Relaxed structures from a DFT study of As on Al's site in Al7BN8 (Cm)

They can include metastable forms and reference structures, such as a clean host or a free molecule. Learned potentials proposed many of the starting structures, and made any amorphous part.

A periodic cell (Al104AsB15N120, charge +1, atomic moments summing to 0.7 μB), relaxed in r2SCAN:
240
Lattice="9.7746 -9.1373 5.2844 -9.7746 -9.1373 -5.2844 4.8652 -9.1373 -10.5552" pbc="T T T"
Al 0.057 -22.86 -13.137
Al 0.061 -19.798 -13.125
N -1.859 -19.695 -13.06
Al -4.832 -16.757 -13.103
Al 0.105 -16.775 -13.107
Al 0.064 -13.698 -13.138
N -1.833 -16.983 -12.918
N 0.81 -21.329 -12.292
N 0.659 -18.294 -12.259
N -4.228 -15.239 -12.282
N 0.809 -15.229 -12.287
B -2.442 -18.338 -12.217
Al -2.392 -15.224 -12.244
N 2.972 -21.331 -10.679
N 2.968 -15.23 -10.678
N -1.919 -12.188 -10.684
N -1.919 -18.308 -10.646
Al -4.897 -15.232 -10.558
Al -0.018 -12.186 -10.56
N 3.137 -24.381 -10.535
Al 0.12 -21.33 -10.533
Al -0.014 -18.292 -10.543
N 3.13 -18.28 -10.531
N -1.759 -15.236 -10.526
Al 0.119 -15.232 -10.527
N 3.125 -12.179 -10.535
N 5.535 -25.911 -9.64
Al 2.487 -22.882 -9.645
N 5.498 -22.825 -9.641
N 0.61 -19.786 -9.631
Al 2.49 -19.773 -9.644
N 5.49 -19.828 -9.637
N 0.602 -16.786 -9.639
Al 2.485 -16.789 -9.647
N -4.281 -16.731 -9.642
Al -2.4 -16.731 -9.638
N 5.487 -16.726 -9.638
N -4.28 -13.734 -9.643
Al -2.398 -13.74 -9.641
N 0.602 -13.68 -9.639
Al 2.483 -13.672 -9.648
N 5.488 -13.727 -9.636
N 0.598 -10.687 -9.641
Al 2.475 -10.695 -9.645
N 5.483 -10.625 -9.628
Al 4.955 -22.86 -7.859
Al 0.068 -19.817 -7.856
Al 4.95 -19.791 -7.86
Al 9.832 -19.812 -7.854
Al 4.948 -16.768 -7.86
Al 0.065 -16.745 -7.86
Al 9.831 -16.743 -7.855
Al -4.817 -13.69 -7.862
Al 0.065 -13.717 -7.861
Al 4.945 -13.702 -7.859
Al -4.815 -10.667 -7.865
Al 0.061 -10.648 -7.863
N 3.04 -22.974 -7.801
N 7.922 -22.733 -7.805
N 7.914 -19.929 -7.801
N 3.034 -19.679 -7.8
N 3.031 -16.881 -7.805
N -1.853 -16.628 -7.799
N 7.914 -16.631 -7.801
N -1.853 -13.83 -7.8
N 7.915 -13.839 -7.799
N 3.028 -13.58 -7.807
N -6.733 -10.759 -7.784
N 3.028 -10.785 -7.805
Al 4.939 -10.686 -7.847
N -1.858 -10.532 -7.803
N 3.042 -7.5 -7.811
N 0.659 -21.327 -6.991
Al 2.499 -21.323 -6.98
N 5.703 -21.327 -7.016
B 7.331 -21.319 -6.995
N 10.42 -21.323 -6.991
N 0.818 -18.28 -7.019
B 2.448 -18.279 -7.004
N 5.539 -18.28 -6.998
Al 7.378 -18.279 -6.983
N 10.583 -18.277 -7.011
N -4.071 -15.227 -7.02
B -2.44 -15.23 -7.001
N 0.652 -15.231 -7.002
Al 2.492 -15.231 -6.996
N 5.702 -15.235 -7.021
B 7.331 -15.237 -6.999
N 10.421 -15.233 -6.989
B -7.322 -12.17 -6.996
N -4.234 -12.177 -6.997
Al -2.393 -12.182 -6.986
N 0.812 -12.182 -7.022
B 2.443 -12.182 -7.006
N 5.537 -12.194 -6.993
Al 7.377 -12.207 -6.967
N 5.695 -9.158 -7
N -4.079 -9.128 -7.02
B -2.437 -9.135 -7.004
N 0.648 -9.138 -6.994
Al 2.487 -9.144 -6.982
N 2.976 -18.277 -5.407
N 12.748 -18.27 -5.388
N -1.913 -15.228 -5.404
N 7.859 -15.237 -5.4
N -6.791 -12.152 -5.395
N 2.973 -12.177 -5.414
N -1.922 -9.134 -5.4
N 2.978 -6.091 -5.403
N 3.134 -21.318 -5.251
Al 5.011 -21.322 -5.256
Al 0.124 -18.278 -5.264
Al 4.876 -18.276 -5.284
N 8.013 -18.279 -5.257
Al 9.887 -18.277 -5.255
Al -0.014 -15.228 -5.289
N 3.132 -15.227 -5.272
Al 5.009 -15.23 -5.267
Al 9.755 -15.231 -5.276
Al -4.891 -12.18 -5.28
N -1.759 -12.18 -5.26
Al 0.119 -12.179 -5.266
Al 4.872 -12.19 -5.279
Al -4.718 -9.12 -5.255
Al -0.014 -9.135 -5.278
N 3.127 -9.137 -5.258
Al 0.127 -6.09 -5.258
N 8.017 -12.195 -5.245
N -6.666 -9.059 -5.215
Al 5.002 -9.147 -5.242
N 0.617 -19.821 -4.357
Al 2.497 -19.825 -4.366
N 5.492 -19.771 -4.358
Al 7.374 -19.767 -4.366
Al -2.394 -16.784 -4.373
N 5.497 -16.779 -4.369
Al 7.376 -16.788 -4.369
N 0.61 -16.726 -4.372
Al 2.49 -16.719 -4.394
N 10.372 -16.729 -4.354
Al 12.242 -16.723 -4.362
N -4.275 -13.676 -4.361
Al -2.394 -13.673 -4.373
N 0.606 -13.729 -4.375
Al 2.486 -13.73 -4.401
N 5.5 -13.685 -4.367
Al 7.379 -13.686 -4.363
N 10.384 -13.741 -4.352
N -4.288 -10.674 -4.359
Al -2.394 -10.694 -4.366
N 5.49 -10.698 -4.353
N 0.606 -10.633 -4.364
Al 2.487 -10.628 -4.371
N -4.285 -7.571 -4.351
Al -2.383 -7.576 -4.364
N 0.607 -7.639 -4.359
Al 2.49 -7.646 -4.366
N 0.613 -4.544 -4.357
Al 2.494 -4.534 -4.363
Al 7.372 -10.717 -4.341
Al -7.287 -10.631 -4.332
As -7.229 -7.534 -4.309
Al 0.064 -16.76 -2.6
Al 9.838 -16.766 -2.574
Al 4.96 -16.732 -2.597
N 3.04 -16.617 -2.551
N 3.037 -13.815 -2.569
Al 0.066 -13.686 -2.601
Al 4.961 -13.712 -2.595
Al 9.845 -13.697 -2.575
Al 0.075 -10.671 -2.584
Al 4.955 -10.649 -2.576
Al 0.075 -7.601 -2.579
Al 4.957 -7.625 -2.578
Al 0.076 -4.577 -2.579
N -1.846 -16.879 -2.527
N 7.921 -16.881 -2.52
N -1.846 -13.584 -2.526
N 7.928 -13.581 -2.518
N -1.843 -10.793 -2.526
N 7.925 -10.793 -2.507
N 3.038 -10.53 -2.527
N 3.039 -7.734 -2.522
N -1.848 -7.492 -2.52
N -1.842 -4.694 -2.521
N 3.04 -4.429 -2.515
N 0.82 -15.224 -1.769
B 2.456 -15.199 -1.812
N 0.66 -18.262 -1.718
Al 2.49 -18.241 -1.726
Al -2.381 -15.233 -1.709
N 5.558 -15.225 -1.735
Al 7.397 -15.227 -1.708
N 10.596 -15.233 -1.732
B 12.224 -15.227 -1.714
B -2.426 -12.19 -1.721
N 0.662 -12.185 -1.723
Al 2.502 -12.178 -1.719
N 5.708 -12.186 -1.737
B 7.341 -12.184 -1.713
Al -2.367 -9.149 -1.699
N 0.823 -9.136 -1.74
B 2.454 -9.134 -1.723
N 5.543 -9.137 -1.714
Al 7.384 -9.14 -1.699
B -2.422 -6.089 -1.715
N 0.661 -6.089 -1.716
Al 2.501 -6.085 -1.704
Al -2.379 -3.043 -1.706
N 0.826 -3.037 -1.735
N 3.011 -15.135 -0.292
N 7.869 -12.182 -0.114
N 2.984 -9.133 -0.126
Al 0.132 -15.2 -0.016
Al 4.922 -15.207 -0.021
N 8.02 -15.226 0.025
Al 0.006 -12.182 -0.006
N 3.146 -12.174 0.009
Al 5.024 -12.176 0.02
Al 9.769 -12.183 0.008
Al 0.141 -9.139 0.021
Al 4.884 -9.135 0.002
N 8.023 -9.138 0.025
Al 0.003 -6.09 0.001
N 3.14 -6.084 0.021
Al 5.017 -6.089 0.024
Al 0.135 -3.044 0.022
Al -0.006 -0.024 -0.018
N 5.506 -13.726 0.921
Al 7.392 -13.732 0.918
Al 2.509 -13.65 0.906
Al 2.505 -10.687 0.907
N 5.504 -10.631 0.924
Al 7.385 -10.626 0.916
Al 2.503 -7.579 0.909
N 5.501 -7.638 0.921
Al 2.503 -4.597 0.914
Al 9.848 -10.646 2.701
N 7.934 -10.531 2.763
B 7.345 -9.136 3.558

A periodic cell (Al41AsB6N48, charge +2), relaxed in r2SCAN:
96
Lattice="9.7657 0 0.0055 4.8829 -9.1373 0.0027 -0.0177 0 -10.5579" pbc="T T T"
N 7.982 -9.088 -10.485
N 7.893 -6.129 -10.496
Al 9.798 -6.105 -10.519
N 12.922 -6.12 -10.533
N 7.996 -3.082 -10.534
Al 9.875 -3.071 -10.526
Al 5.057 -0.006 -10.53
N 5.563 -7.653 -9.635
As 7.398 -7.604 -9.614
N 10.408 -7.609 -9.636
Al 12.27 -7.606 -9.641
Al 2.496 -4.626 -9.635
N 5.486 -4.561 -9.635
N 10.383 -4.603 -9.62
Al 7.358 -4.522 -9.581
N 5.451 -1.563 -9.629
Al 7.348 -1.582 -9.642
Al 2.453 -1.53 -9.607
N 10.353 -1.51 -9.62
N 7.972 -7.586 -7.925
Al 9.891 -7.611 -7.866
Al 4.938 -4.601 -7.853
Al 4.957 -7.644 -7.807
N 12.824 -7.538 -7.808
N 3.033 -4.73 -7.791
Al 9.829 -4.574 -7.845
N 7.907 -4.403 -7.77
N 7.883 -1.669 -7.799
Al 9.784 -1.59 -7.848
Al 4.94 -1.531 -7.839
N 2.996 -1.434 -7.757
N 5.538 -6.117 -6.998
N 10.6 -6.1 -7.007
B 12.217 -6.093 -6.977
Al 7.369 -6.037 -6.995
Al 2.475 -3.118 -6.953
N 5.679 -3.064 -7.012
B 7.321 -3.059 -6.99
N 10.407 -3.072 -6.974
N 0.814 -0.074 -6.993
N 5.512 -0.004 -7.001
Al 7.359 -0.028 -6.98
B 2.343 -0.309 -6.851
N 12.729 -6.122 -5.394
N 7.842 -3.059 -5.39
N 2.947 -0.078 -5.417
Al 4.859 -6.117 -5.28
N 8.007 -6.129 -5.286
Al 9.884 -6.118 -5.258
Al 4.99 -3.071 -5.255
Al 9.739 -3.074 -5.26
Al 4.866 -0.034 -5.282
N 7.987 -0.031 -5.254
N 3.113 -3.083 -5.234
Al 0.082 -0.045 -5.232
N 10.344 -7.669 -4.357
Al 12.228 -7.677 -4.37
N 5.474 -7.625 -4.371
Al 7.344 -7.623 -4.431
Al 2.47 -4.574 -4.356
N 5.481 -4.622 -4.366
Al 7.358 -4.623 -4.409
N 5.467 -1.523 -4.353
Al 7.347 -1.516 -4.358
N 10.355 -4.575 -4.346
Al 2.47 -1.616 -4.325
N 10.36 -1.58 -4.332
Al 4.913 -7.664 -2.603
Al 9.829 -7.616 -2.58
N 7.885 -7.49 -2.56
Al 4.92 -4.56 -2.601
Al 9.828 -4.612 -2.573
Al 4.946 -1.554 -2.575
Al 9.812 -1.542 -2.563
N 12.775 -7.77 -2.521
N 7.885 -4.76 -2.545
N 3.013 -4.459 -2.506
N 3.024 -1.65 -2.482
N 7.898 -1.428 -2.51
B 7.25 -6.118 -2.02
N 5.708 -6.118 -1.791
Al 7.354 -9.136 -1.723
N 10.408 -6.114 -1.695
Al 12.255 -6.119 -1.694
B 2.431 -3.067 -1.703
N 5.522 -3.072 -1.713
Al 7.357 -3.084 -1.698
N 10.567 -3.071 -1.723
N 0.645 -0.014 -1.713
N 5.683 -0.017 -1.736
B 7.327 -0.026 -1.732
N 2.971 -3.046 -0.103
N 7.864 -0.025 -0.112
Al 5.037 -6.072 -0.018
Al 4.87 -3.064 0.003
Al 9.745 -0.052 -0.009

A periodic cell (Al41AsB6N48, charge -1, atomic moments summing to 0.6 μB), relaxed in r2SCAN:
96
Lattice="9.7657 0 0.0055 4.8829 -9.1373 0.0027 -0.0177 0 -10.5579" pbc="T T T"
Al 4.996 -6.104 -10.551
Al 9.975 -9.112 -10.502
Al 9.808 -6.117 -10.547
Al 4.886 -3.062 -10.544
N 8.029 -3.057 -10.533
Al 9.905 -3.056 -10.516
N 8.041 -8.989 -10.426
Al 7.412 -4.585 -9.661
N 5.098 -7.679 -9.63
N 10.519 -7.603 -9.62
Al 12.433 -7.589 -9.633
Al 2.496 -4.587 -9.629
N 5.523 -4.569 -9.643
N 10.386 -4.597 -9.617
N 5.487 -1.562 -9.625
Al 7.371 -1.583 -9.642
N 10.399 -1.505 -9.619
Al 2.51 -1.433 -9.58
As 7.592 -7.333 -9.439
Al 4.985 -4.619 -7.862
Al 9.897 -7.669 -7.847
Al 4.946 -7.643 -7.821
N 3.061 -4.722 -7.786
Al 9.842 -4.587 -7.844
N 7.934 -4.434 -7.78
N 7.941 -1.659 -7.809
Al 9.858 -1.552 -7.838
Al 4.972 -1.544 -7.836
N 12.795 -7.501 -7.718
N 3.063 -1.456 -7.749
N 8.017 -7.949 -7.512
Al 7.422 -6.153 -7.005
N 5.577 -6.127 -6.993
N 10.606 -6.112 -6.998
B 12.236 -6.137 -6.973
Al 2.519 -3.09 -6.959
N 5.721 -3.077 -7.009
B 7.36 -3.076 -7.001
N 10.444 -3.073 -6.982
N 5.581 -0.055 -6.963
N 0.838 -0.042 -6.975
Al 7.405 -0.03 -6.955
B 2.507 -0.076 -6.88
N 12.77 -6.109 -5.366
N 7.884 -3.053 -5.416
Al 4.904 -6.118 -5.279
N 8.036 -6.109 -5.257
Al 9.909 -6.111 -5.25
Al 5.022 -3.065 -5.253
Al 9.783 -3.069 -5.268
N 2.998 -0.076 -5.297
Al 4.896 -0.031 -5.257
N 3.148 -3.062 -5.225
Al 0.149 -0.031 -5.232
N 8.042 -0.03 -5.227
N 10.404 -7.66 -4.356
Al 12.285 -7.668 -4.352
Al 7.395 -7.608 -4.371
Al 2.519 -4.557 -4.351
N 5.511 -4.612 -4.365
Al 7.39 -4.603 -4.412
N 10.409 -4.564 -4.353
Al 7.394 -1.519 -4.357
N 5.515 -7.611 -4.349
Al 2.508 -1.593 -4.294
N 10.394 -1.582 -4.323
N 5.515 -1.53 -4.332
Al 4.976 -7.629 -2.571
Al 9.864 -7.602 -2.581
N 7.951 -7.488 -2.557
Al 4.977 -4.563 -2.582
N 7.943 -4.641 -2.613
Al 9.857 -4.584 -2.578
Al 4.97 -1.543 -2.554
Al 9.857 -1.517 -2.554
N 12.828 -7.75 -2.511
N 3.065 -4.425 -2.512
N 7.939 -1.409 -2.518
N 3.054 -1.627 -2.442
N 5.728 -6.091 -1.759
B 7.393 -6.041 -1.813
N 10.468 -6.096 -1.733
Al 12.295 -6.085 -1.705
N 5.564 -3.057 -1.704
Al 7.406 -3.056 -1.706
B 2.477 -3.025 -1.682
N 10.61 -3.049 -1.714
N 0.686 -0.002 -1.699
N 5.708 -0.005 -1.736
B 7.349 -0.03 -1.709
Al 7.404 -9.067 -1.646
N 7.965 -5.947 -0.401
N 7.845 -0.065 -0.159
N 3.004 -3 -0.086
N 12.903 -6.035 0.006
Al 9.735 -0.048 -0.001

A periodic cell (Al41AsB6N48, charge +2), relaxed in HSE06:
96
Lattice="9.7657 0 0.0055 4.8829 -9.1373 0.0027 -0.0177 0 -10.5579" pbc="T T T"
Al 9.811 -6.086 -10.55
N 7.981 -9.062 -10.476
Al 9.947 -9.128 -10.53
N 12.908 -6.097 -10.519
Al 4.856 -3.046 -10.547
N 8.003 -3.047 -10.528
Al 9.883 -3.048 -10.522
As 7.397 -7.553 -9.687
N 10.421 -7.587 -9.663
N 5.581 -7.631 -9.633
Al 12.279 -7.592 -9.636
Al 2.484 -4.608 -9.623
N 10.362 -4.594 -9.617
N 5.494 -4.546 -9.624
Al 7.363 -4.49 -9.598
Al 7.348 -1.559 -9.631
Al 2.455 -1.504 -9.586
N 5.445 -1.542 -9.618
N 10.357 -1.49 -9.606
N 8.035 -7.343 -8.08
Al 9.9 -7.561 -7.895
Al 4.986 -7.633 -7.797
N 12.843 -7.519 -7.802
N 3.038 -4.724 -7.782
Al 4.947 -4.584 -7.841
Al 9.822 -4.561 -7.836
N 7.901 -4.349 -7.771
N 7.878 -1.642 -7.784
Al 9.777 -1.581 -7.84
Al 4.944 -1.509 -7.824
N 2.989 -1.422 -7.719
N 10.381 -9.101 -7.007
Al 12.237 -9.133 -6.972
N 5.545 -6.102 -6.986
N 10.623 -6.078 -7.001
B 12.23 -6.076 -6.967
Al 7.372 -5.978 -6.996
N 10.412 -3.06 -6.969
N 5.683 -3.043 -7.001
B 7.322 -3.027 -6.987
N 0.835 -0.079 -6.968
Al 2.478 -3.13 -6.933
B 2.307 -0.413 -6.766
N 12.738 -6.108 -5.389
N 7.843 -3.051 -5.387
N 2.938 -0.083 -5.411
Al 4.869 -6.104 -5.266
N 8.015 -6.121 -5.285
Al 9.897 -6.107 -5.254
Al 9.74 -3.064 -5.253
Al 4.866 -0.022 -5.284
N 3.123 -3.078 -5.221
Al 5.005 -3.065 -5.24
Al 0.082 -0.029 -5.207
N 7.987 -0.016 -5.249
N 10.348 -7.663 -4.356
Al 12.236 -7.663 -4.359
N 5.481 -7.611 -4.355
Al 7.352 -7.602 -4.396
Al 7.373 -4.621 -4.371
N 5.472 -1.508 -4.351
Al 7.354 -1.505 -4.353
Al 2.481 -4.565 -4.337
N 5.493 -4.614 -4.349
N 10.365 -4.563 -4.342
Al 2.476 -1.623 -4.297
N 10.365 -1.571 -4.322
Al 4.94 -7.639 -2.58
Al 9.837 -7.609 -2.579
Al 4.95 -4.558 -2.577
Al 9.839 -4.59 -2.568
Al 4.963 -1.546 -2.568
Al 9.821 -1.526 -2.553
N 12.791 -7.761 -2.509
N 7.906 -7.492 -2.531
N 7.911 -4.731 -2.511
N 3.032 -4.439 -2.488
N 3.039 -1.656 -2.465
N 7.906 -1.397 -2.503
B 7.319 -6.101 -1.809
Al 7.37 -9.136 -1.725
N 5.711 -6.106 -1.742
N 10.428 -6.101 -1.711
Al 12.269 -6.104 -1.691
B 2.445 -3.056 -1.693
N 5.539 -3.057 -1.699
Al 7.375 -3.058 -1.696
N 10.589 -3.054 -1.713
N 0.66 -0.004 -1.701
N 5.702 -0.007 -1.734
B 7.34 -0.008 -1.73
N 7.871 -6.106 -0.151
N 2.971 -3.027 -0.085
N 7.87 -0.007 -0.111
Al 5.013 -6.051 0
Al 9.751 -0.034 -0.003

A periodic cell (Al41AsB6N48, charge +1, net moment 1 μB), relaxed in HSE06:
96
Lattice="9.7657 0 0.0055 4.8829 -9.1373 0.0027 -0.0177 0 -10.5579" pbc="T T T"
Al 4.869 -3.042 -10.554
Al 9.921 -9.123 -10.522
N 7.976 -9.047 -10.47
N 12.902 -6.098 -10.523
N 8.013 -3.036 -10.534
Al 9.891 -3.043 -10.528
N 5.548 -7.635 -9.634
N 10.35 -7.573 -9.617
Al 12.243 -7.578 -9.631
As 7.406 -7.542 -9.572
Al 2.495 -4.599 -9.633
N 10.376 -4.592 -9.629
N 5.495 -4.547 -9.635
Al 7.373 -4.516 -9.642
Al 7.364 -1.556 -9.636
Al 2.475 -1.492 -9.601
N 5.472 -1.539 -9.63
N 10.369 -1.49 -9.62
Al 4.957 -4.593 -7.852
Al 4.946 -7.628 -7.817
Al 9.875 -7.644 -7.817
N 12.807 -7.509 -7.799
N 3.037 -4.718 -7.786
Al 9.84 -4.57 -7.848
N 7.922 -4.46 -7.801
N 7.91 -1.675 -7.794
Al 9.826 -1.556 -7.839
Al 4.954 -1.528 -7.84
N 3.034 -1.422 -7.774
N 7.931 -7.863 -7.649
N 5.55 -6.111 -6.999
Al 7.385 -6.095 -6.965
N 10.599 -6.1 -7.004
B 12.226 -6.088 -6.982
Al 2.498 -3.07 -6.96
N 5.71 -3.061 -7.013
N 10.425 -3.062 -6.985
B 7.335 -3.049 -6.989
N 0.821 -0.028 -7.002
N 5.553 -0.024 -6.977
Al 7.389 -0.026 -6.97
B 2.451 -0.072 -6.935
N 12.748 -6.102 -5.401
N 7.861 -3.05 -5.411
N 2.974 -0.04 -5.37
Al 4.881 -6.102 -5.276
N 8.025 -6.101 -5.253
Al 5.017 -3.053 -5.252
Al 9.763 -3.056 -5.269
Al 4.878 -0.019 -5.262
Al 9.903 -6.098 -5.246
N 3.14 -3.056 -5.238
Al 0.131 -0.019 -5.244
N 8.023 -0.011 -5.248
N 10.381 -7.651 -4.355
Al 12.262 -7.659 -4.364
N 5.498 -7.601 -4.359
Al 7.379 -7.596 -4.373
N 5.496 -4.604 -4.363
Al 7.377 -4.602 -4.384
N 10.386 -4.551 -4.352
Al 2.5 -4.546 -4.358
Al 7.38 -1.498 -4.359
Al 2.494 -1.579 -4.334
N 10.378 -1.564 -4.336
N 5.499 -1.51 -4.342
Al 4.952 -7.626 -2.588
Al 9.847 -7.598 -2.583
N 7.922 -4.685 -2.551
Al 9.848 -4.574 -2.581
Al 4.958 -4.549 -2.587
Al 4.965 -1.536 -2.567
Al 9.838 -1.513 -2.566
N 12.802 -7.751 -2.509
N 7.923 -7.48 -2.53
N 3.043 -4.429 -2.505
N 3.042 -1.637 -2.474
N 7.92 -1.381 -2.504
N 5.709 -6.09 -1.756
B 7.341 -6.068 -1.798
N 5.545 -9.129 -1.705
Al 7.375 -9.109 -1.707
N 10.588 -9.13 -1.723
B 12.227 -9.132 -1.721
N 10.443 -6.089 -1.722
Al 12.28 -6.09 -1.701
B 2.458 -3.036 -1.704
N 5.55 -3.048 -1.707
Al 7.389 -3.044 -1.704
N 10.6 -3.041 -1.723
N 7.883 -6.017 -0.277
N 12.75 -9.126 -0.103
N 2.985 -3.023 -0.104
Al 5.02 -6.064 -0.005
Al 9.799 -6.071 -0.014
Al 9.762 -0.022 -0.002

A periodic cell (Al41AsB6N48), relaxed in HSE06:
96
Lattice="9.7657 0 0.0055 4.8829 -9.1373 0.0027 -0.0177 0 -10.5579" pbc="T T T"
Al 4.871 -3.041 -10.552
Al -0.006 -0.003 -10.553
Al 9.897 -9.106 -10.513
N 12.909 -6.092 -10.523
N 8.009 -3.038 -10.537
Al 9.887 -3.039 -10.522
N 7.968 -8.99 -10.432
Al 7.386 -4.565 -9.664
N 5.553 -7.626 -9.626
N 10.357 -7.567 -9.614
Al 12.242 -7.572 -9.629
Al 2.489 -4.597 -9.634
N 10.369 -4.597 -9.637
N 5.497 -4.546 -9.641
Al 7.365 -1.557 -9.642
Al 2.483 -1.454 -9.583
N 5.47 -1.532 -9.634
N 10.373 -1.485 -9.616
As 7.446 -7.409 -9.485
Al 4.968 -4.605 -7.858
Al 9.828 -4.583 -7.854
Al 9.833 -7.668 -7.815
Al 4.959 -7.646 -7.819
N 12.812 -7.515 -7.797
N 3.039 -4.733 -7.786
N 7.916 -4.432 -7.793
N 7.912 -1.67 -7.803
Al 9.828 -1.565 -7.835
N 3.043 -1.459 -7.757
Al 4.955 -1.539 -7.841
N 7.918 -7.969 -7.568
N 5.556 -6.122 -7.004
Al 7.4 -6.14 -7.019
N 10.593 -6.116 -7.01
B 12.224 -6.103 -6.989
Al 2.5 -3.089 -6.956
N 5.709 -3.067 -7.014
B 7.345 -3.06 -7.002
N 10.427 -3.077 -6.985
N 0.81 -0.053 -6.981
N 5.558 -0.038 -6.97
Al 7.392 -0.029 -6.971
B 2.474 -0.09 -6.889
N 12.749 -6.11 -5.403
N 7.862 -3.043 -5.423
Al 4.885 -6.11 -5.286
N 8.017 -6.108 -5.278
Al 9.894 -6.106 -5.255
Al 5.01 -3.054 -5.258
Al 9.761 -3.064 -5.271
N 2.974 -0.075 -5.314
Al 4.874 -0.029 -5.256
N 3.132 -3.062 -5.227
Al 0.126 -0.031 -5.237
N 8.018 -0.017 -5.243
N 10.383 -7.656 -4.36
Al 12.261 -7.661 -4.364
N 5.495 -7.607 -4.365
Al 7.378 -7.602 -4.384
Al 2.502 -4.557 -4.357
N 5.49 -4.605 -4.377
Al 7.372 -4.6 -4.423
N 10.392 -4.56 -4.361
Al 7.38 -1.504 -4.356
Al 2.487 -1.593 -4.3
N 10.369 -1.577 -4.322
N 5.5 -1.519 -4.334
Al 4.955 -7.618 -2.591
Al 9.845 -7.592 -2.587
N 7.929 -7.471 -2.563
N 7.926 -4.64 -2.617
Al 9.846 -4.567 -2.59
Al 4.957 -4.541 -2.598
Al 4.962 -1.528 -2.556
Al 9.837 -1.504 -2.551
N 12.802 -7.745 -2.512
N 3.043 -4.421 -2.505
N 7.918 -1.371 -2.5
N 3.039 -1.627 -2.443
N 5.696 -6.075 -1.786
B 7.361 -6.027 -1.837
N 5.55 -9.118 -1.701
Al 7.384 -9.066 -1.674
N 10.586 -9.123 -1.717
B 12.231 -9.127 -1.713
N 10.449 -6.082 -1.73
Al 12.284 -6.083 -1.697
B 2.459 -3.018 -1.688
N 5.55 -3.044 -1.708
Al 7.391 -3.042 -1.711
N 10.598 -3.037 -1.716
N 7.868 -5.978 -0.402
N 12.756 -9.12 -0.104
N 2.984 -3.009 -0.095
Al 5.041 -6.069 -0.016
Al 9.753 -6.075 -0.029

A periodic cell (Al41AsB6N48, charge -1, net moment 1 μB), relaxed in HSE06:
96
Lattice="9.7657 0 0.0055 4.8829 -9.1373 0.0027 -0.0177 0 -10.5579" pbc="T T T"
Al 4.914 -9.132 -10.543
N 12.9 -6.108 -10.526
Al 4.867 -3.035 -10.546
N 8.011 -3.04 -10.522
Al 9.884 -3.049 -10.519
Al 4.996 -0.008 -10.53
N 5.533 -7.602 -9.608
N 10.355 -7.589 -9.622
Al 12.239 -7.588 -9.633
Al 2.481 -4.617 -9.64
Al 7.378 -4.576 -9.63
N 10.36 -4.61 -9.63
N 5.482 -4.536 -9.633
Al 7.387 -1.553 -9.634
Al 2.502 -1.481 -9.626
N 5.511 -1.548 -9.621
N 10.381 -1.496 -9.617
As 7.434 -7.277 -9.407
Al 4.959 -4.591 -7.853
Al 9.818 -7.667 -7.824
Al 4.953 -7.622 -7.814
N 12.801 -7.502 -7.789
N 3.03 -4.732 -7.791
Al 9.82 -4.57 -7.85
N 7.914 -4.36 -7.753
N 7.928 -1.639 -7.791
Al 9.841 -1.55 -7.838
N 3.045 -1.453 -7.772
Al 4.957 -1.531 -7.848
N 7.921 -7.929 -7.507
N 5.538 -6.1 -6.986
Al 7.388 -6.105 -7.043
N 10.585 -6.112 -7.011
B 12.217 -6.104 -6.996
Al 2.502 -3.08 -6.973
N 5.705 -3.053 -7.006
N 10.429 -3.066 -6.982
B 7.357 -3.042 -6.995
N 0.811 -0.035 -6.981
N 5.555 -0.031 -6.968
Al 7.388 -0.015 -6.966
B 2.475 -0.064 -6.888
N 12.744 -6.11 -5.398
N 7.861 -3.025 -5.406
Al 4.88 -6.101 -5.275
N 8.008 -6.088 -5.281
Al 9.88 -6.104 -5.259
Al 9.756 -3.06 -5.271
Al 5.007 -3.047 -5.257
N 2.972 -0.079 -5.307
Al 4.87 -0.026 -5.257
N 3.131 -3.073 -5.245
Al 0.125 -0.024 -5.236
N 8.015 -0.009 -5.237
N 10.377 -7.651 -4.36
Al 12.257 -7.655 -4.358
N 5.496 -7.601 -4.364
Al 7.382 -7.593 -4.389
Al 2.497 -4.56 -4.363
N 5.486 -4.596 -4.37
Al 7.368 -4.588 -4.423
N 10.388 -4.558 -4.363
Al 2.482 -1.607 -4.319
N 10.364 -1.574 -4.329
N 5.5 -1.514 -4.332
Al 7.38 -1.496 -4.344
Al 4.967 -7.621 -2.586
Al 9.841 -7.605 -2.58
N 7.929 -7.481 -2.567
N 7.923 -4.631 -2.625
Al 9.838 -4.576 -2.589
Al 4.953 -4.543 -2.591
Al 4.954 -1.533 -2.553
N 12.814 -7.747 -2.515
N 3.04 -4.446 -2.516
N 3.033 -1.681 -2.5
Al 9.843 -1.512 -2.55
N 7.928 -1.38 -2.496
N 5.693 -6.075 -1.776
B 7.357 -6.016 -1.821
N 5.557 -9.125 -1.709
Al 7.402 -9.116 -1.695
N 10.615 -9.131 -1.726
B 12.241 -9.135 -1.714
N 10.443 -6.091 -1.729
Al 12.279 -6.097 -1.698
N 10.594 -3.051 -1.719
B 2.461 -3.045 -1.702
N 5.55 -3.046 -1.704
Al 7.394 -3.048 -1.694
N 7.869 -5.909 -0.409
N 12.782 -9.123 -0.105
N 2.98 -3.071 -0.111
Al 5.032 -6.063 -0.003
Al 9.735 -6.092 -0.026
N 3.185 -0.087 -0.024
